Relaxed surfaces of ThPd3S4 (Pm-3n)

Miller indices refer to the conventional cell with roughly a = 6.8 Å. A slab's termination, or an adsorbate's site, needn't be the most stable one. Unless it was free, the lattice is the bulk crystal's, which may come from another functional.

A (211) slab with O added as an adsorbate (1 O, 18 Pd, 24 S and 6 Th atoms), relaxed in RPBE with the first 30 atoms held:
49
Lattice="9.6279 0 0 0 11.7917 0 0 0 23.958" pbc="T T F"
S 2.48 5.023 6.607
S 7.148 10.919 6.607
Pd 8.533 0.853 7.551
Pd 1.095 6.749 7.551
Pd 2.503 3.015 7.945
S 4.936 3.007 7.881
S 4.692 8.903 7.881
Pd 7.125 8.911 7.945
S 0.108 2.897 7.957
S 9.52 8.793 7.957
Th 5.129 0.048 8.16
Th 4.499 5.944 8.16
Pd 8.622 4.91 8.574
Pd 1.005 10.806 8.574
S 2.478 0.889 9.105
S 7.15 6.785 9.105
S 7.24 1.114 9.517
S 2.388 7.01 9.517
Pd 5.941 2.954 10.165
Pd 3.687 8.85 10.165
Th 0 1.965 10.729
Pd 2.325 4.913 10.729
S 4.726 4.913 10.729
S 9.548 4.913 10.729
Th 0 7.861 10.729
S 0.08 10.809 10.729
S 4.902 10.809 10.729
Pd 7.303 10.809 10.729
Pd 3.687 0.976 11.293
Pd 5.941 6.872 11.293
S 7.227 8.727 11.935
S 2.405 2.857 11.979
S 7.233 2.955 12.233
S 2.439 8.964 12.322
Pd 8.582 4.9 12.861
Pd 0.993 10.813 12.878
Th 5.108 9.799 13.322
Pd 2.384 6.837 13.44
S 4.712 0.838 13.517
Pd 7.14 0.865 13.456
S 0.025 6.927 13.49
S 4.844 6.941 13.504
S 9.513 0.986 13.556
Pd 1 3.076 13.841
Th 4.791 3.934 13.832
Pd 8.508 8.976 13.902
S 2.209 4.856 14.74
S 7.165 10.703 14.855
O 5.807 3.911 15.415

A (211) slab with O added as an adsorbate (1 O, 18 Pd, 24 S and 6 Th atoms), relaxed in RPBE with the first 30 atoms held:
49
Lattice="9.6279 0 0 0 11.7917 0 0 0 23.958" pbc="T T F"
S 2.48 5.023 6.607
S 7.148 10.919 6.607
Pd 8.533 0.853 7.551
Pd 1.095 6.749 7.551
Pd 2.503 3.015 7.945
S 4.936 3.007 7.881
S 4.692 8.903 7.881
Pd 7.125 8.911 7.945
S 0.108 2.897 7.957
S 9.52 8.793 7.957
Th 5.129 0.048 8.16
Th 4.499 5.944 8.16
Pd 8.622 4.91 8.574
Pd 1.005 10.806 8.574
S 2.478 0.889 9.105
S 7.15 6.785 9.105
S 7.24 1.114 9.517
S 2.388 7.01 9.517
Pd 5.941 2.954 10.165
Pd 3.687 8.85 10.165
Th 0 1.965 10.729
Pd 2.325 4.913 10.729
S 4.726 4.913 10.729
S 9.548 4.913 10.729
Th 0 7.861 10.729
S 0.08 10.809 10.729
S 4.902 10.809 10.729
Pd 7.303 10.809 10.729
Pd 3.687 0.976 11.293
Pd 5.941 6.872 11.293
S 2.429 2.873 11.981
S 7.221 8.734 11.953
S 7.281 2.851 12.133
S 2.426 8.96 12.325
Pd 8.422 4.864 12.837
Pd 1.001 10.808 12.877
Th 5.109 9.884 13.318
Pd 2.374 6.829 13.423
S 4.753 0.924 13.537
Pd 7.174 0.858 13.466
S 9.618 6.881 13.468
S 4.779 7.04 13.494
S 9.559 0.993 13.576
Th 5.044 4.151 13.591
Pd 1.094 3.057 13.869
Pd 8.492 8.942 13.921
O 6.736 4.617 14.464
S 2.422 4.814 14.703
S 7.185 10.698 14.877

A (211) slab (18 Pd, 24 S and 6 Th atoms), relaxed in RPBE with the first 30 atoms held:
48
Lattice="9.6279 0 0 0 11.7917 0 0 0 23.958" pbc="T T F"
S 2.48 5.023 6.607
S 7.148 10.919 6.607
Pd 8.533 0.853 7.551
Pd 1.095 6.749 7.551
Pd 2.503 3.015 7.945
S 4.936 3.007 7.881
S 4.692 8.903 7.881
Pd 7.125 8.911 7.945
S 0.108 2.897 7.957
S 9.52 8.793 7.957
Th 5.129 0.048 8.16
Th 4.499 5.944 8.16
Pd 8.622 4.91 8.574
Pd 1.005 10.806 8.574
S 2.478 0.889 9.105
S 7.15 6.785 9.105
S 7.24 1.114 9.517
S 2.388 7.01 9.517
Pd 5.941 2.954 10.165
Pd 3.687 8.85 10.165
Th 0 1.965 10.729
Pd 2.325 4.913 10.729
S 4.726 4.913 10.729
S 9.548 4.913 10.729
Th 0 7.861 10.729
S 0.08 10.809 10.729
S 4.902 10.809 10.729
Pd 7.303 10.809 10.729
Pd 3.687 0.976 11.293
Pd 5.941 6.872 11.293
S 2.388 2.815 11.942
S 7.239 8.712 11.942
S 7.149 3.04 12.353
S 2.474 8.938 12.353
Pd 8.621 4.915 12.885
Pd 0.997 10.808 12.888
Th 4.5 3.887 13.298
Th 5.125 9.781 13.297
Pd 7.12 0.908 13.507
S 9.514 1.031 13.5
Pd 2.498 6.806 13.506
S 0.104 6.93 13.5
S 4.688 0.925 13.575
S 4.932 6.82 13.574
Pd 1.09 3.073 13.904
Pd 8.526 8.971 13.911
S 2.469 4.801 14.847
S 7.146 10.698 14.855

A (211) slab with CO added as an adsorbate (1 C, 1 O, 18 Pd, 24 S and 6 Th atoms), relaxed in RPBE with the first 30 atoms held:
50
Lattice="9.6279 0 0 0 11.7917 0 0 0 23.958" pbc="T T F"
S 2.48 5.023 6.607
S 7.148 10.919 6.607
Pd 8.533 0.853 7.551
Pd 1.095 6.749 7.551
Pd 2.503 3.015 7.945
S 4.936 3.007 7.881
S 4.692 8.903 7.881
Pd 7.125 8.911 7.945
S 0.108 2.897 7.957
S 9.52 8.793 7.957
Th 5.129 0.048 8.16
Th 4.499 5.944 8.16
Pd 8.622 4.91 8.574
Pd 1.005 10.806 8.574
S 2.478 0.889 9.105
S 7.15 6.785 9.105
S 7.24 1.114 9.517
S 2.388 7.01 9.517
Pd 5.941 2.954 10.165
Pd 3.687 8.85 10.165
Th 0 1.965 10.729
Pd 2.325 4.913 10.729
S 4.726 4.913 10.729
S 9.548 4.913 10.729
Th 0 7.861 10.729
S 0.08 10.809 10.729
S 4.902 10.809 10.729
Pd 7.303 10.809 10.729
Pd 3.687 0.976 11.293
Pd 5.941 6.872 11.293
S 7.244 8.713 11.948
S 2.405 2.818 11.989
S 7.167 3.008 12.317
S 2.481 8.93 12.345
Pd 1 10.794 12.895
Pd 8.671 4.842 13.063
Th 4.562 3.888 13.293
Th 5.128 9.769 13.304
Pd 7.125 0.903 13.495
S 9.525 1.017 13.495
Pd 2.534 6.834 13.544
S 0.135 6.992 13.488
S 4.701 0.913 13.563
S 4.962 6.824 13.575
Pd 8.536 9.001 13.921
Pd 1.024 3.14 14.019
C 9.041 4.014 14.919
S 2.591 4.829 14.886
S 7.142 10.711 14.858
O 8.507 4.05 15.963

A (211) slab with CO added as an adsorbate (1 C, 1 O, 18 Pd, 24 S and 6 Th atoms), relaxed in RPBE with the first 30 atoms held:
50
Lattice="9.6279 0 0 0 11.7917 0 0 0 23.958" pbc="T T F"
S 2.48 5.023 6.607
S 7.148 10.919 6.607
Pd 8.533 0.853 7.551
Pd 1.095 6.749 7.551
Pd 2.503 3.015 7.945
S 4.936 3.007 7.881
S 4.692 8.903 7.881
Pd 7.125 8.911 7.945
S 0.108 2.897 7.957
S 9.52 8.793 7.957
Th 5.129 0.048 8.16
Th 4.499 5.944 8.16
Pd 8.622 4.91 8.574
Pd 1.005 10.806 8.574
S 2.478 0.889 9.105
S 7.15 6.785 9.105
S 7.24 1.114 9.517
S 2.388 7.01 9.517
Pd 5.941 2.954 10.165
Pd 3.687 8.85 10.165
Th 0 1.965 10.729
Pd 2.325 4.913 10.729
S 4.726 4.913 10.729
S 9.548 4.913 10.729
Th 0 7.861 10.729
S 0.08 10.809 10.729
S 4.902 10.809 10.729
Pd 7.303 10.809 10.729
Pd 3.687 0.976 11.293
Pd 5.941 6.872 11.293
S 7.243 8.713 11.94
S 2.351 2.847 12.063
S 7.21 3.027 12.338
S 2.509 8.896 12.345
Pd 8.591 4.965 12.872
Pd 1.037 10.747 12.879
Th 4.608 3.883 13.272
Th 5.14 9.786 13.297
Pd 7.153 0.903 13.524
S 9.558 0.96 13.474
Pd 2.567 6.796 13.521
S 0.148 6.937 13.499
S 4.727 0.931 13.574
S 4.992 6.815 13.587
Pd 8.55 8.964 13.909
Pd 1.112 3.053 14.156
S 2.667 4.838 14.909
S 7.167 10.688 14.86
C 0.12 3.174 15.806
O 9.187 3.308 16.801
